Relaxed structures: Cmc21 Ag2GeS3(100) on P42/mnm SnO2(110)

1 cell of Ag2GeS3(100) on 2 of SnO2(110), with [001] along [001]; the film is strained by −0.3% and −3.9% in the plane and +3.0% along its normal. The learned potential PET-MAD placed the film on the substrate, for up to three pairs of terminations. DFT then relaxed up to 6 Å on each side of the interface, with the rest of the substrate held and the rest of the film rigid, and the same atoms of each slab alone.

The interface (16 Ag, 8 Ge, 48 O, 24 S and 24 Sn atoms), relaxed in r2SCAN+rVV10:
120
Lattice="6.4097 0 0 0 6.7203 0 0 0 57.6" pbc="T T F"
O 3.204 0 6.835
O 6.409 0 6.835
O 1.602 2.111 8.008
O 4.807 2.111 8.008
O 1.602 4.6 8.006
O 4.806 4.6 8.006
Sn 1.602 6.716 8.001
Sn 4.807 6.716 8.001
Sn 3.204 3.356 8.271
Sn 6.409 3.356 8.271
O 0.001 6.716 9.448
O 3.206 6.716 9.448
O -0.001 3.359 10.264
O 3.204 3.359 10.264
O 1.603 1.313 11.541
O 4.807 1.313 11.541
O 1.602 5.403 11.543
O 4.807 5.403 11.543
Sn 0 6.718 11.495
Sn 3.205 6.718 11.495
Sn 1.602 3.358 11.584
Sn 4.807 3.358 11.584
O 0 3.36 12.84
O 3.205 3.36 12.84
O 0 0 13.588
O 3.205 0 13.588
Sn 1.602 0 14.895
Sn 4.807 0 14.895
O 1.602 2.054 14.895
O 4.807 2.054 14.895
Sn 0 3.36 14.895
Sn 3.205 3.36 14.895
O 1.602 4.666 14.895
O 4.807 4.666 14.895
O 0 0 16.201
O 3.205 0 16.201
O 0 3.36 16.949
O 3.205 3.36 16.949
Sn 0 0 18.255
Sn 3.205 0 18.255
O 1.602 1.306 18.255
O 4.807 1.306 18.255
Sn 1.602 3.36 18.255
Sn 4.807 3.36 18.255
O 1.602 5.414 18.255
O 4.807 5.414 18.255
O 0 3.36 19.561
O 3.205 3.36 19.561
O 0 0 20.309
O 3.205 0 20.309
Sn 1.602 0 21.574
Sn 4.807 0.002 21.573
O 1.602 2.045 21.62
O 4.806 2.046 21.617
Sn 3.204 3.361 21.641
Sn 6.409 3.361 21.641
O 1.602 4.676 21.617
O 4.807 4.677 21.619
O -0.001 0.005 22.904
O 3.204 6.719 22.903
O 3.203 3.362 23.692
O 6.407 3.362 23.692
Sn 6.409 0.012 24.899
Sn 3.204 6.716 24.898
O 1.608 1.258 25.147
O 4.799 1.261 25.116
Sn 1.598 3.365 25.1
Sn 4.802 3.363 25.101
O 1.595 5.467 25.114
O 4.813 5.47 25.148
O 6.404 3.334 26.298
O 3.198 3.398 26.298
S 4.679 1.635 28.729
Ag 6.397 3.289 28.701
Ag 3.184 3.524 28.699
S 1.472 5.186 28.716
Ge 4.093 0.969 30.731
S 1.782 1.209 30.676
S 4.986 5.607 30.678
Ge 0.886 5.848 30.723
S 4.719 1.977 32.566
Ag 0.75 2.479 32.582
Ag 3.95 4.336 32.581
S 1.512 4.841 32.56
Ag 3.946 1.028 34.808
S 1.481 1.428 34.807
S 4.679 5.38 34.81
Ag 0.73 5.785 34.809
Ge 0.908 2.326 36.702
S 4.988 2.375 36.704
S 1.779 4.433 36.698
Ge 4.112 4.481 36.704
Ag 3.938 1.039 38.593
S 1.473 1.418 38.593
S 4.673 5.391 38.595
Ag 0.728 5.772 38.589
S 4.679 2.02 40.839
Ag 0.73 2.425 40.838
Ag 3.946 4.389 40.838
S 1.481 4.788 40.836
S 1.779 1.073 42.727
Ge 4.112 1.121 42.733
Ge 0.908 5.686 42.731
S 4.988 5.735 42.734
S 4.673 2.031 44.624
Ag 0.728 2.412 44.619
Ag 3.938 4.399 44.622
S 1.473 4.778 44.622
Ag 3.896 1.026 46.842
Ag 0.692 5.781 46.843
S 1.446 1.423 46.877
S 4.652 5.389 46.88
S 4.986 2.376 48.696
S 1.782 4.431 48.693
Ge 0.902 2.345 48.776
Ge 4.108 4.463 48.778
Ag 3.676 0.77 50.14
Ag 0.473 6.035 50.141
S 1.405 1.516 50.714
S 4.61 5.292 50.716

The strained slab of Cmc21 Ag2GeS3(100) alone (16 Ag, 8 Ge and 24 S atoms), relaxed in r2SCAN+rVV10:
48
Lattice="6.4097 0 0 0 6.7203 0 0 0 35.84" pbc="T T F"
S 4.558 1.938 6.914
S 1.352 4.888 6.914
Ag 0.408 2.694 7.506
Ag 3.612 4.132 7.506
S 1.736 1.091 8.926
Ge 4.067 1.101 8.852
Ge 0.862 5.725 8.852
S 4.941 5.735 8.927
S 4.6 2.045 10.747
S 1.393 4.784 10.749
Ag 0.643 2.414 10.797
Ag 3.845 4.413 10.8
Ag 3.906 1.038 13.012
S 1.44 1.438 13.011
S 4.639 5.389 13.014
Ag 0.69 5.795 13.012
Ge 0.867 2.335 14.905
S 4.947 2.384 14.908
S 1.739 4.443 14.902
Ge 4.071 4.49 14.907
Ag 3.897 1.048 16.797
S 1.433 1.427 16.797
S 4.632 5.401 16.798
Ag 0.688 5.781 16.793
S 4.639 2.029 19.043
Ag 0.69 2.435 19.042
Ag 3.906 4.398 19.041
S 1.44 4.798 19.04
S 1.739 1.083 20.931
Ge 4.071 1.13 20.937
Ge 0.867 5.696 20.935
S 4.947 5.744 20.937
S 4.632 2.04 22.828
Ag 0.688 2.421 22.822
Ag 3.897 4.409 22.826
S 1.433 4.787 22.826
Ag 3.856 1.035 25.046
Ag 0.652 5.791 25.047
S 1.406 1.432 25.081
S 4.612 5.398 25.084
S 4.946 2.386 26.9
S 1.742 4.44 26.897
Ge 0.862 2.355 26.98
Ge 4.067 4.472 26.982
Ag 3.636 0.78 28.344
Ag 0.432 6.044 28.344
S 1.365 1.526 28.918
S 4.569 5.301 28.92
